Relaxed point defects in Sr3Ti2O7 (I4/mmm)

Each is one defect in a periodic cell, named by the atoms that it adds and removes. Nearby atoms may have rearranged, and its site needn't be the most stable one. Unless it was free, the lattice is the bulk crystal's, which may come from another functional.

N in place of one O atom (NO62Sr27Ti18, atomic moments summing to 0.7 μB), relaxed in r2SCAN:
108
Lattice="11.7077 0 0 0 11.7077 0 5.8539 5.8539 10.171" pbc="T T T"
O 1.893 1.954 0.016
O 9.812 1.953 0.015
Sr 3.9 3.914 0.001
Sr 7.794 3.912 0.002
Sr 11.701 7.807 0.001
Sr 3.9 11.702 0.001
Sr 7.794 11.702 0.001
N 11.704 1.951 1.939
O 5.849 3.912 1.948
O 11.703 5.83 1.946
O 1.929 7.806 1.946
O 9.769 7.806 1.947
O 11.704 9.781 1.946
O 5.85 11.7 1.948
Ti 9.732 1.95 1.973
Ti 1.963 1.951 1.97
O 3.926 1.951 1.957
Ti 5.847 1.951 1.99
O 7.776 1.952 1.953
O 2.015 3.922 1.955
O 9.684 3.922 1.955
Ti 1.948 5.851 1.982
O 3.902 5.883 1.951
Ti 5.846 5.86 1.981
O 7.796 5.883 1.951
Ti 9.744 5.85 1.983
O 5.848 7.806 1.958
O 3.903 9.727 1.951
Ti 5.846 9.749 1.981
O 7.796 9.727 1.951
Ti 1.948 9.758 1.983
Ti 9.744 9.758 1.983
O 2.016 11.689 1.954
O 9.683 11.69 1.954
Sr 3.908 3.919 3.741
Sr 7.786 3.92 3.743
Sr 11.703 3.931 3.746
Sr 3.886 7.806 3.746
Sr 7.807 7.805 3.744
Sr 11.703 7.806 3.746
Sr 3.908 11.693 3.742
Sr 7.787 11.691 3.743
Sr 11.702 11.68 3.746
O 5.848 5.853 3.94
O 9.757 5.866 3.94
O 13.651 5.866 3.941
O 9.757 9.746 3.941
O 13.651 9.748 3.941
O 5.851 9.76 3.941
O 5.853 13.66 3.944
O 9.82 13.66 3.924
O 13.583 13.659 3.923
O 3.894 3.908 6.222
O 7.808 3.906 6.222
O 11.704 3.915 6.226
O 3.888 7.807 6.232
O 7.813 7.807 6.231
O 11.704 7.807 6.237
O 3.893 11.708 6.222
O 7.807 11.708 6.222
O 11.705 11.698 6.227
Sr 5.85 5.844 6.415
Sr 9.756 5.859 6.421
Sr 13.652 5.863 6.422
Sr 5.849 9.773 6.414
Sr 9.756 9.758 6.421
Sr 13.653 9.754 6.422
Sr 5.849 13.663 6.419
Sr 9.766 13.661 6.411
Sr 13.644 13.663 6.411
O 7.8 5.858 8.215
O 11.706 5.857 8.214
O 15.613 5.858 8.214
O 5.852 7.809 8.184
Ti 7.794 7.81 8.167
O 9.745 7.808 8.238
Ti 11.703 7.81 8.201
O 13.666 7.808 8.241
Ti 15.613 7.809 8.171
O 7.801 9.758 8.214
O 11.706 9.759 8.214
O 15.612 9.758 8.214
O 5.851 11.715 8.205
Ti 7.806 11.716 8.18
O 9.755 11.71 8.21
Ti 11.705 11.712 8.183
O 13.655 11.71 8.208
Ti 15.602 11.716 8.181
O 7.809 13.662 8.201
O 11.706 13.662 8.203
O 15.604 13.662 8.202
O 5.852 15.609 8.206
Ti 7.806 15.611 8.181
O 9.756 15.614 8.209
Ti 11.705 15.616 8.183
O 13.656 15.615 8.208
Ti 15.603 15.612 8.181
O 11.703 7.807 10.163
Sr 5.848 9.794 10.157
O 7.8 11.715 10.161
O 11.704 11.714 10.165
O 15.607 11.716 10.161
Sr 9.747 13.661 10.17
Sr 13.656 13.661 10.169
O 7.802 15.606 10.161
O 11.705 15.608 10.165
O 15.608 15.606 10.161
Sr 5.849 17.526 10.157

N in place of one O atom (NO62Sr27Ti18, charge +2, atomic moments summing to 0.7 μB), loosely relaxed in r2SCAN:
108
Lattice="11.7077 0 0 0 11.7077 0 5.8539 5.8539 10.171" pbc="T T T"
O 5.738 1.951 0
O 10.869 1.954 0.627
O 7.779 1.955 1.763
N 11.593 1.954 1.777
Ti 2.016 1.951 1.932
O 1.911 3.899 1.919
O 5.832 3.905 1.945
O 11.691 5.848 1.934
O 9.741 7.808 1.949
O 11.691 9.763 1.937
O 1.91 11.714 1.918
O 5.833 11.707 1.947
Ti 5.829 1.95 1.967
O 3.894 1.951 2.026
O 9.688 3.884 1.988
O 3.88 5.848 1.952
Ti 1.94 5.861 1.984
Ti 5.834 5.861 1.967
O 7.782 5.869 1.951
Ti 9.74 5.854 1.987
O 1.928 7.806 1.981
O 5.815 7.806 1.953
Ti 1.941 9.748 1.983
Ti 5.835 9.745 1.968
O 7.783 9.742 1.951
Ti 9.739 9.75 1.988
O 3.882 9.763 1.951
O 9.69 11.733 1.986
Ti 9.589 1.949 2.189
Sr 3.891 3.942 3.739
Sr 3.89 7.807 3.708
Sr 7.789 7.806 3.738
Sr 3.884 11.665 3.74
Sr 7.726 3.968 3.764
Sr 11.706 3.959 3.757
Sr 11.691 7.799 3.752
Sr 7.734 11.638 3.763
Sr 11.708 11.657 3.758
O 5.831 5.847 3.936
O 13.64 5.826 3.933
O 9.746 5.872 3.935
O 9.753 9.74 3.936
O 5.831 9.767 3.936
O 13.635 9.783 3.933
O 5.924 13.655 3.914
O 13.459 13.662 3.871
O 9.667 13.661 4.02
O 7.794 3.94 6.222
O 11.711 3.909 6.227
O 3.888 3.956 6.233
O 3.79 7.803 6.182
O 7.809 7.804 6.219
O 3.896 11.66 6.232
O 7.786 11.673 6.223
O 11.712 11.698 6.227
O 11.819 7.812 6.26
Sr 5.887 5.808 6.407
Sr 13.604 5.827 6.415
Sr 9.759 5.865 6.42
Sr 5.883 9.797 6.408
Sr 9.753 9.755 6.42
Sr 13.615 9.79 6.416
Sr 5.851 13.667 6.412
Sr 9.759 13.659 6.445
Sr 13.629 13.659 6.395
Ti 15.609 7.806 7.987
O 5.829 7.805 8.123
O 7.802 5.848 8.217
O 11.718 5.854 8.225
Ti 7.789 7.807 8.165
O 9.763 7.808 8.155
Ti 11.699 7.807 8.209
O 7.801 9.763 8.217
O 11.719 9.758 8.224
O 5.85 11.73 8.195
Ti 7.817 11.725 8.162
O 9.757 11.71 8.201
Ti 11.701 11.715 8.176
O 13.657 11.703 8.209
Ti 15.593 11.716 8.182
O 7.818 13.659 8.162
O 11.714 13.661 8.199
O 15.593 13.659 8.182
O 5.85 15.592 8.198
Ti 7.817 15.597 8.162
O 9.757 15.611 8.201
Ti 11.701 15.611 8.176
O 13.658 15.618 8.209
Ti 15.595 15.606 8.183
O 15.629 5.903 8.303
O 15.629 9.706 8.303
O 13.724 7.806 8.413
Sr 9.752 5.837 10.142
Sr 9.752 9.774 10.142
Sr 5.936 9.957 10.075
Sr 5.936 17.363 10.079
O 7.836 7.807 10.151
Sr 13.594 9.838 10.16
O 7.802 11.749 10.157
O 11.699 11.714 10.166
O 15.6 11.716 10.163
Sr 9.741 13.659 10.167
Sr 13.653 13.659 10.169
Sr 17.544 13.66 10.164
O 7.802 15.57 10.156
O 11.7 15.606 10.166
O 15.6 15.605 10.163
Sr 13.594 17.481 10.162

P in place of one O atom (O62PSr27Ti18, charge -1), relaxed in r2SCAN:
108
Lattice="11.7077 0 0 0 11.7077 0 5.8539 5.8539 10.171" pbc="T T T"
O 5.855 1.9 0.021
Sr 3.904 3.901 0.01
Sr 7.804 3.902 0.009
O 1.903 5.854 0.021
O 9.807 5.851 0.021
Sr 3.907 7.799 0.01
Sr 7.802 7.8 0.008
O 5.855 9.803 0.022
O 5.855 5.866 0.099
O 3.915 1.956 1.925
O 7.793 1.958 1.924
O 11.708 1.982 1.915
O 1.959 3.913 1.923
O 9.747 3.912 1.926
O 1.957 7.791 1.925
O 9.748 7.791 1.924
O 3.914 9.747 1.924
O 7.792 9.745 1.926
O 11.707 9.72 1.917
O 1.983 11.706 1.917
O 9.72 11.706 1.915
Ti 5.853 1.941 1.989
Ti 1.981 1.978 1.967
Ti 9.726 1.978 1.966
O 5.852 3.896 1.977
Ti 5.853 5.849 2.011
O 11.707 5.85 2.009
Ti 1.945 5.851 1.99
O 3.897 5.851 1.982
O 7.81 5.851 1.982
Ti 9.761 5.85 1.99
O 5.853 7.809 1.988
Ti 1.98 9.724 1.967
Ti 9.726 9.724 1.967
Ti 5.852 9.757 1.99
O 5.854 11.706 2.01
Sr 11.705 11.706 3.393
Sr 3.913 3.911 3.754
Sr 7.794 3.909 3.754
Sr 11.71 3.88 3.761
Sr 3.912 7.793 3.755
Sr 7.795 7.792 3.755
Sr 11.706 7.822 3.76
Sr 3.883 11.704 3.761
Sr 7.825 11.705 3.76
O 9.675 9.673 3.885
O 13.742 9.672 3.884
O 9.677 13.738 3.883
O 13.743 13.741 3.883
O 5.854 5.85 3.972
O 9.755 5.852 3.957
O 13.661 5.853 3.957
O 5.853 9.756 3.958
O 5.854 13.662 3.956
P 11.708 11.708 6.002
O 3.921 3.919 6.231
O 7.792 3.918 6.231
O 11.707 3.914 6.243
O 3.921 7.786 6.232
O 7.788 7.788 6.231
O 11.71 7.799 6.244
O 3.912 11.709 6.243
O 7.798 11.706 6.244
Sr 13.651 5.85 6.434
Sr 5.856 5.854 6.426
Sr 9.767 5.853 6.433
Sr 9.693 9.689 6.401
Sr 13.726 9.69 6.403
Sr 5.854 9.766 6.434
Sr 5.856 13.649 6.434
Sr 9.691 13.722 6.401
Sr 13.728 13.725 6.404
O 7.8 5.854 8.228
O 11.71 5.857 8.225
O 15.621 5.854 8.229
O 5.856 7.797 8.23
Ti 7.805 7.804 8.196
O 9.753 7.797 8.213
Ti 11.71 7.812 8.196
O 13.667 7.795 8.214
Ti 15.614 7.805 8.195
O 7.794 9.751 8.213
O 15.625 9.751 8.214
O 5.856 11.709 8.225
Ti 7.819 11.708 8.196
Ti 15.6 11.709 8.196
O 7.798 13.664 8.214
O 15.623 13.664 8.214
O 5.856 15.617 8.228
Ti 7.806 15.613 8.196
O 9.753 15.623 8.215
Ti 11.711 15.592 8.196
O 13.667 15.624 8.215
Ti 15.615 15.613 8.195
O 11.711 9.732 8.345
O 9.731 11.705 8.341
Ti 11.708 11.699 8.286
O 13.687 11.708 8.34
O 11.71 13.688 8.336
Sr 5.855 5.853 10.125
O 7.82 7.816 10.155
O 15.597 7.817 10.156
Sr 5.855 9.773 10.168
Sr 5.854 13.64 10.168
O 7.818 15.597 10.156
O 15.6 15.597 10.157
Sr 9.775 17.558 10.168
Sr 13.642 17.558 10.167

P in place of one O atom (O62PSr27Ti18, charge +1), loosely relaxed in r2SCAN:
108
Lattice="11.7077 0 0 0 11.7077 0 5.8539 5.8539 10.171" pbc="T T T"
Sr 3.829 3.848 0.043
Sr 7.878 3.85 0.041
Sr 11.709 3.904 0.011
O 1.885 5.861 0.033
O 9.823 5.86 0.03
Sr 3.833 7.808 0.045
Sr 7.873 7.808 0.043
Sr 11.707 7.784 0.018
Sr 3.885 11.705 0.014
Sr 7.824 11.703 0.014
O 5.857 6.102 0.055
O 5.853 11.676 1.85
O 3.918 1.941 1.891
O 7.792 1.941 1.891
O 1.949 3.909 1.923
O 5.855 3.913 1.902
O 9.757 3.91 1.921
O 3.906 9.746 1.946
O 7.801 9.747 1.945
O 11.707 9.734 1.902
O 1.963 11.707 1.946
O 9.743 11.708 1.949
Ti 5.856 1.938 1.958
O 11.708 1.945 1.984
Ti 1.972 1.955 1.99
Ti 9.739 1.956 1.99
Ti 1.944 5.839 2.007
O 3.91 5.848 1.951
O 7.801 5.849 1.952
Ti 9.765 5.839 2.006
O 11.708 5.853 2.041
O 1.957 7.806 1.954
O 9.748 7.807 1.951
Ti 1.962 9.733 1.989
Ti 5.854 9.73 1.996
Ti 9.747 9.734 1.989
Ti 5.856 5.867 2.065
O 5.853 7.806 2.109
Sr 11.709 11.661 3.507
Sr 3.923 3.905 3.73
Sr 7.787 3.909 3.732
Sr 3.908 11.704 3.747
Sr 7.802 11.701 3.749
Sr 11.709 3.868 3.77
Sr 3.881 7.802 3.767
Sr 7.827 7.804 3.769
Sr 11.709 7.803 3.77
O 9.769 9.731 3.929
O 13.648 9.735 3.931
O 5.853 9.839 3.934
O 5.856 13.622 3.906
O 13.796 13.749 3.882
O 9.621 13.755 3.881
O 5.855 5.8 3.964
O 9.713 5.858 3.95
O 13.707 5.856 3.952
P 11.71 12.163 6.148
O 3.981 3.922 6.232
O 7.73 3.925 6.234
O 11.709 4.074 6.22
O 3.903 7.814 6.233
O 7.807 7.817 6.233
O 11.711 7.782 6.266
O 3.908 11.712 6.259
O 7.802 11.711 6.262
Sr 5.854 5.84 6.436
Sr 9.741 5.875 6.418
Sr 13.678 5.87 6.42
Sr 5.853 9.768 6.434
Sr 9.693 9.756 6.448
Sr 5.856 13.655 6.439
Sr 9.468 13.78 6.352
Sr 13.949 13.779 6.354
Sr 13.727 9.756 6.451
O 11.708 13.32 7.482
Ti 11.706 15.67 8.128
O 7.846 5.843 8.223
O 15.574 5.842 8.222
O 5.856 7.76 8.212
Ti 7.798 7.809 8.189
O 9.764 7.795 8.224
Ti 11.709 7.792 8.215
O 13.656 7.793 8.224
Ti 15.619 7.808 8.189
O 7.796 9.741 8.23
O 15.625 9.74 8.231
O 5.854 11.671 8.225
Ti 7.799 11.709 8.229
Ti 15.614 11.709 8.228
O 7.755 13.657 8.242
O 15.667 13.656 8.241
O 9.77 15.519 8.183
O 13.644 15.516 8.184
Ti 7.786 15.63 8.227
Ti 15.624 15.629 8.224
O 11.71 5.806 8.306
O 11.711 9.732 8.291
O 5.853 15.644 8.271
Ti 11.707 11.581 8.443
O 9.741 11.664 8.371
O 13.675 11.666 8.365
O 11.708 15.336 10.088
Sr 5.853 5.874 10.155
O 7.796 7.803 10.161
O 11.709 7.799 10.155
O 15.621 7.803 10.16
O 7.838 15.619 10.167
O 15.577 15.619 10.165

P in place of one O atom (O62PSr27Ti18, charge +3), loosely relaxed in r2SCAN:
108
Lattice="11.7077 0 0 0 11.7077 0 5.8539 5.8539 10.171" pbc="T T T"
O 1.952 1.918 0.007
Sr 11.699 3.882 0.032
O 1.991 5.884 0.046
Sr 11.683 7.838 0.042
O 5.819 9.721 0.047
O 9.783 9.749 0.007
O 1.868 9.836 0.029
Sr 3.867 11.73 0.04
Sr 7.823 11.715 0.032
Sr 11.71 11.7 0.023
Sr 3.773 3.732 0.064
Sr 7.973 7.926 0.061
Sr 3.588 8.123 0.167
O 5.804 3.991 1.822
O 7.717 5.9 1.812
O 3.893 1.961 1.943
O 7.787 1.992 1.897
O 1.931 3.912 1.942
O 9.715 3.918 1.897
O 11.659 5.85 1.922
O 9.743 7.813 1.949
O 7.792 9.773 1.945
O 5.854 11.758 1.916
Ti 1.93 1.959 2.021
Ti 5.857 1.97 1.952
Ti 9.736 1.967 2.004
O 11.686 1.983 1.977
Ti 9.739 5.849 1.956
Ti 1.94 5.855 2.027
O 1.895 7.836 2.004
O 3.867 9.814 2.006
Ti 5.849 9.767 2.023
Ti 9.744 9.774 2.019
O 11.675 9.785 2.006
O 1.914 11.736 2.01
O 9.72 11.726 1.975
O 3.876 5.883 2.077
O 5.819 7.83 2.062
Ti 1.89 9.811 2.071
Ti 5.825 5.881 2.167
Sr 7.807 3.897 3.741
Sr 11.663 11.743 3.688
Sr 3.882 3.876 3.759
Sr 11.682 3.907 3.778
Sr 3.871 7.839 3.761
Sr 7.823 7.823 3.754
Sr 11.671 7.765 3.76
Sr 3.94 11.746 3.757
Sr 7.797 11.733 3.775
O 9.661 5.832 3.891
O 9.707 9.737 3.943
O 5.87 13.75 3.89
O 9.679 13.732 3.913
O 13.684 13.712 3.939
O 5.911 5.802 3.99
O 13.576 5.827 3.953
O 5.876 9.84 3.95
O 13.628 9.778 3.974
O 11.482 12.019 6.004
O 3.879 3.891 6.24
O 7.814 3.887 6.248
O 11.713 7.527 6.209
O 3.964 7.743 6.225
O 7.815 7.824 6.239
O 4.153 11.688 6.208
O 11.705 3.714 6.348
Sr 13.925 9.507 6.335
O 8 11.705 6.345
Sr 9.738 5.82 6.408
Sr 13.677 5.797 6.429
Sr 5.846 5.857 6.446
Sr 5.909 9.728 6.43
Sr 9.64 9.675 6.381
Sr 5.88 13.678 6.406
Sr 9.698 13.714 6.412
Sr 13.729 13.761 6.375
Ti 11.985 11.434 7.625
O 11.799 9.65 7.782
O 13.765 11.61 7.833
Ti 11.715 7.721 8.138
Ti 15.696 11.698 8.142
O 7.832 5.845 8.194
O 15.626 5.819 8.23
O 5.885 7.777 8.231
Ti 7.807 7.784 8.204
O 9.782 7.783 8.205
O 13.684 7.75 8.202
Ti 15.647 7.765 8.238
O 15.676 9.726 8.206
O 15.634 13.629 8.202
O 5.858 15.582 8.197
Ti 7.784 15.627 8.186
Ti 15.625 15.604 8.199
O 11.72 5.78 8.281
O 7.878 9.762 8.271
O 5.928 11.698 8.268
Ti 7.778 11.716 8.288
O 7.852 13.652 8.276
O 13.647 15.527 8.27
O 9.76 15.563 8.276
Ti 11.694 15.639 8.288
O 10.032 11.657 8.585
O 11.744 13.379 8.609
P 11.255 12.142 9.604
O 11.703 7.892 10.099
O 15.54 11.713 10.103
O 15.623 7.788 10.158
Sr 13.717 9.7 10.161

P in place of one O atom (O62PSr27Ti18, atomic moments summing to 0.5 μB), loosely relaxed in r2SCAN:
108
Lattice="11.7077 0 0 0 11.7077 0 5.8539 5.8539 10.171" pbc="T T T"
O 5.862 1.9 0.023
Sr 3.882 3.873 0.028
Sr 7.815 3.887 0.017
O 1.942 5.852 0.004
Sr 3.884 7.828 0.025
Sr 7.812 7.817 0.014
O 5.861 9.803 0.024
Sr 3.919 11.706 0.002
Sr 7.787 11.704 0
O 5.919 5.863 0.083
O 3.914 1.957 1.922
O 7.8 1.96 1.933
O 11.709 1.977 1.916
O 1.955 3.915 1.917
O 9.749 3.91 1.938
O 11.697 5.851 1.937
O 1.956 7.791 1.917
O 9.746 7.795 1.937
O 3.912 9.747 1.92
O 7.799 9.744 1.937
O 11.709 9.723 1.913
O 1.975 11.706 1.918
O 9.725 11.707 1.902
Ti 5.855 1.942 1.992
Ti 1.978 1.977 1.969
Ti 9.733 1.97 1.97
O 5.852 3.905 1.972
Ti 1.947 5.85 1.983
O 3.907 5.853 1.967
O 7.804 5.852 2.026
Ti 9.753 5.85 1.995
O 5.853 7.803 1.982
Ti 1.975 9.726 1.968
Ti 9.731 9.729 1.97
Ti 5.852 9.758 1.993
O 5.855 11.707 2.013
Ti 5.861 5.851 2.068
Sr 11.705 11.701 3.378
Sr 3.903 7.804 3.749
Sr 11.701 7.821 3.75
Sr 3.899 3.9 3.75
Sr 7.805 3.887 3.757
Sr 11.715 3.88 3.75
Sr 7.812 7.813 3.761
Sr 3.886 11.704 3.752
Sr 7.819 11.704 3.755
O 9.785 5.847 3.947
O 13.634 5.858 3.939
O 9.706 9.725 3.905
O 13.735 9.671 3.884
O 9.705 13.692 3.904
O 13.738 13.735 3.885
O 5.84 5.851 3.979
O 5.854 9.742 3.953
O 5.854 13.674 3.952
P 11.781 11.703 6
O 3.913 3.928 6.23
O 7.806 3.913 6.232
O 11.709 3.906 6.248
O 3.906 7.782 6.232
O 7.799 7.791 6.233
O 11.72 7.805 6.249
O 3.972 11.709 6.231
O 7.813 11.707 6.247
Sr 13.65 5.844 6.438
Sr 5.849 5.853 6.439
Sr 9.766 5.859 6.437
Sr 13.74 9.638 6.405
Sr 9.698 9.656 6.431
Sr 5.861 9.759 6.43
Sr 5.859 13.657 6.432
Sr 9.698 13.747 6.433
Sr 13.749 13.791 6.405
O 13.624 11.71 8.123
O 7.788 5.854 8.225
O 11.706 5.854 8.228
O 15.622 5.853 8.236
O 5.854 7.805 8.222
Ti 7.805 7.802 8.198
O 9.751 7.787 8.224
Ti 11.708 7.806 8.207
O 13.664 7.793 8.222
Ti 15.617 7.799 8.205
O 7.798 9.755 8.216
O 15.611 9.754 8.205
O 5.846 11.708 8.25
Ti 7.798 11.708 8.2
Ti 15.598 11.709 8.171
O 7.8 13.66 8.217
O 15.611 13.66 8.209
O 5.853 15.611 8.222
Ti 7.804 15.615 8.199
O 9.751 15.631 8.222
Ti 11.708 15.598 8.205
O 13.664 15.625 8.227
Ti 15.615 15.615 8.203
O 9.753 11.704 8.297
O 11.686 13.681 8.343
O 11.685 9.734 8.352
Ti 11.671 11.7 8.396
Sr 5.859 5.852 10.124
O 7.814 7.816 10.156
O 15.605 7.825 10.159
Sr 17.555 9.766 10.17
O 15.537 11.706 10.16
Sr 17.554 13.645 10.169
O 7.814 15.598 10.154
O 15.604 15.591 10.16

P in place of one O atom (O62PSr27Ti18, charge +2, atomic moments summing to 0.5 μB), loosely relaxed in r2SCAN:
108
Lattice="11.7077 0 0 0 11.7077 0 5.8539 5.8539 10.171" pbc="T T T"
Sr 11.708 3.903 0.014
O 1.941 5.856 0.007
O 9.769 5.856 0.006
Sr 11.708 7.783 0.02
O 1.982 9.76 0
O 9.725 9.76 0
Sr 3.883 11.706 0.021
Sr 7.825 11.705 0.023
Sr 3.822 3.845 0.051
Sr 7.886 3.844 0.051
O 5.857 6.08 0.063
Sr 3.829 7.816 0.052
Sr 7.879 7.815 0.053
O 3.914 1.943 1.904
O 7.796 1.942 1.903
O 1.951 3.906 1.936
O 5.855 3.913 1.905
O 9.757 3.907 1.934
O 11.708 9.738 1.904
O 1.955 11.705 1.937
O 5.853 11.675 1.857
O 9.753 11.705 1.94
Ti 5.856 1.937 1.965
O 11.708 1.947 1.978
Ti 1.97 1.954 1.988
Ti 9.739 1.955 1.989
Ti 1.947 5.839 2.008
O 7.8 5.85 1.962
Ti 9.762 5.839 2.008
O 3.91 5.851 1.961
O 11.709 5.853 1.984
O 1.956 7.806 1.959
O 9.751 7.806 1.958
Ti 1.961 9.733 1.996
O 3.903 9.747 1.95
Ti 5.854 9.726 1.992
O 7.804 9.748 1.95
Ti 9.747 9.733 1.997
Ti 5.856 5.863 2.087
O 5.854 7.801 2.095
Sr 11.71 11.673 3.504
Sr 3.928 3.909 3.729
Sr 7.783 3.909 3.729
Sr 3.917 11.699 3.745
Sr 7.793 11.7 3.746
Sr 11.71 3.868 3.773
Sr 3.885 7.802 3.769
Sr 7.825 7.804 3.77
Sr 11.708 7.8 3.772
O 9.74 5.856 3.94
O 13.68 5.856 3.94
O 5.854 9.819 3.927
O 9.785 9.766 3.939
O 13.631 9.767 3.939
O 5.855 13.63 3.907
O 9.644 13.713 3.895
O 13.774 13.709 3.895
O 5.856 5.805 3.974
O 3.972 3.928 6.237
O 7.735 3.931 6.237
O 11.709 4.057 6.225
O 3.887 7.818 6.24
O 7.822 7.82 6.24
O 3.894 11.72 6.247
O 7.816 11.721 6.248
P 11.704 12.244 6.179
O 11.709 7.793 6.275
Sr 9.411 13.827 6.337
Sr 14.004 13.821 6.338
Sr 5.853 5.835 6.436
Sr 9.734 5.871 6.414
Sr 13.682 5.869 6.414
Sr 5.853 9.768 6.426
Sr 5.855 13.662 6.435
Sr 9.69 9.703 6.451
Sr 13.727 9.703 6.45
O 11.708 13.303 7.448
Ti 11.706 15.681 8.134
O 7.845 5.844 8.231
O 15.573 5.843 8.23
O 5.855 7.767 8.208
Ti 7.796 7.808 8.2
O 9.764 7.789 8.229
Ti 11.707 7.778 8.228
O 13.654 7.787 8.229
Ti 15.619 7.808 8.2
O 7.808 9.745 8.223
O 15.612 9.745 8.223
O 5.856 11.667 8.222
Ti 7.797 11.71 8.215
Ti 15.62 11.709 8.215
O 7.749 13.657 8.237
O 15.671 13.656 8.236
O 9.773 15.504 8.187
O 13.643 15.5 8.187
Ti 15.63 15.636 8.25
O 11.71 5.805 8.304
O 11.712 9.724 8.307
O 9.781 11.683 8.274
O 13.64 11.685 8.272
O 5.854 15.646 8.274
Ti 7.781 15.637 8.25
Ti 11.711 11.548 8.482
O 11.709 15.341 10.088
Sr 5.853 5.88 10.158
O 7.793 7.809 10.165
O 11.709 7.79 10.16
O 15.624 7.808 10.165

Cr in place of one Ti atom (CrO63Sr27Ti17, charge +2), loosely relaxed in r2SCAN:
108
Lattice="11.7077 0 0 0 11.7077 0 5.8539 5.8539 10.171" pbc="T T T"
Sr 3.865 3.866 0.031
Sr 7.839 3.866 0.033
Sr 11.705 3.879 0.018
Sr 3.877 7.829 0.021
Sr 7.826 7.827 0.02
Sr 11.704 7.829 0.015
Sr 3.881 11.697 0.012
Sr 7.826 11.695 0.018
Sr 11.704 11.706 0.006
O 3.902 1.948 1.948
O 7.801 1.95 1.949
O 1.949 3.903 1.946
O 5.849 3.925 1.914
O 9.755 3.902 1.949
O 3.92 5.853 1.919
O 7.785 5.853 1.916
O 11.705 5.853 1.919
O 1.946 7.802 1.949
O 5.85 7.789 1.918
O 3.9 9.758 1.949
O 5.848 11.711 1.924
Ti 1.943 1.944 1.99
Ti 5.852 1.948 1.992
Ti 9.758 1.942 1.987
O 11.705 1.944 1.951
Ti 9.754 5.85 1.989
Ti 1.948 5.851 1.991
O 9.754 7.802 1.953
Ti 1.943 9.757 1.985
Ti 5.85 9.755 1.989
O 7.8 9.754 1.952
Ti 9.756 9.757 1.984
O 11.704 9.755 1.956
O 1.946 11.706 1.952
O 9.756 11.706 1.953
Ti 5.853 5.854 2.086
Sr 3.87 3.872 3.749
Sr 7.827 3.878 3.745
Sr 11.712 3.89 3.742
Sr 3.879 7.832 3.748
Sr 7.818 7.822 3.749
Sr 11.709 7.814 3.75
Sr 3.887 11.707 3.75
Sr 7.813 11.707 3.741
Sr 11.706 11.704 3.747
O 5.847 5.849 3.945
O 9.745 5.854 3.925
O 13.672 5.855 3.926
O 5.852 9.753 3.927
O 9.757 9.758 3.941
O 13.652 9.76 3.94
O 13.649 13.649 3.941
O 5.851 13.679 3.927
O 9.762 13.652 3.94
O 3.904 3.907 6.234
O 7.804 3.904 6.232
O 11.707 3.87 6.243
O 3.898 7.806 6.233
O 7.804 7.808 6.232
O 3.853 11.708 6.247
O 7.857 11.707 6.247
O 11.71 7.869 6.252
O 11.704 11.716 6.336
Sr 9.737 5.846 6.418
Sr 13.679 5.841 6.412
Sr 5.854 5.86 6.438
Sr 5.849 9.731 6.413
Sr 9.751 9.743 6.427
Sr 13.665 9.753 6.423
Sr 13.652 13.65 6.43
Sr 5.849 13.684 6.414
Sr 9.763 13.655 6.431
O 7.82 5.856 8.213
O 11.711 5.851 8.202
O 15.594 5.856 8.214
Ti 11.707 7.74 8.197
O 5.854 7.83 8.215
Ti 7.808 7.806 8.189
O 9.771 7.839 8.218
O 13.644 7.839 8.215
Ti 15.61 7.805 8.189
O 7.835 9.773 8.215
O 15.579 9.773 8.216
O 11.709 9.882 8.215
O 5.853 11.71 8.2
Ti 7.777 11.709 8.195
O 9.875 11.712 8.212
Cr 11.705 11.67 8.244
O 13.542 11.71 8.214
Ti 15.632 11.709 8.192
O 7.835 13.646 8.213
O 11.707 13.572 8.215
O 15.581 13.646 8.214
O 5.853 15.595 8.212
Ti 7.806 15.61 8.189
O 9.766 15.593 8.216
Ti 11.707 15.588 8.193
O 13.648 15.592 8.215
Ti 15.608 15.608 8.189
O 11.708 11.721 10.016
O 11.706 7.849 10.146
O 7.842 11.708 10.145
O 15.572 11.709 10.145
O 7.805 7.806 10.165
O 15.608 7.806 10.164
O 7.803 15.61 10.166
O 11.707 15.587 10.152
O 15.608 15.608 10.166
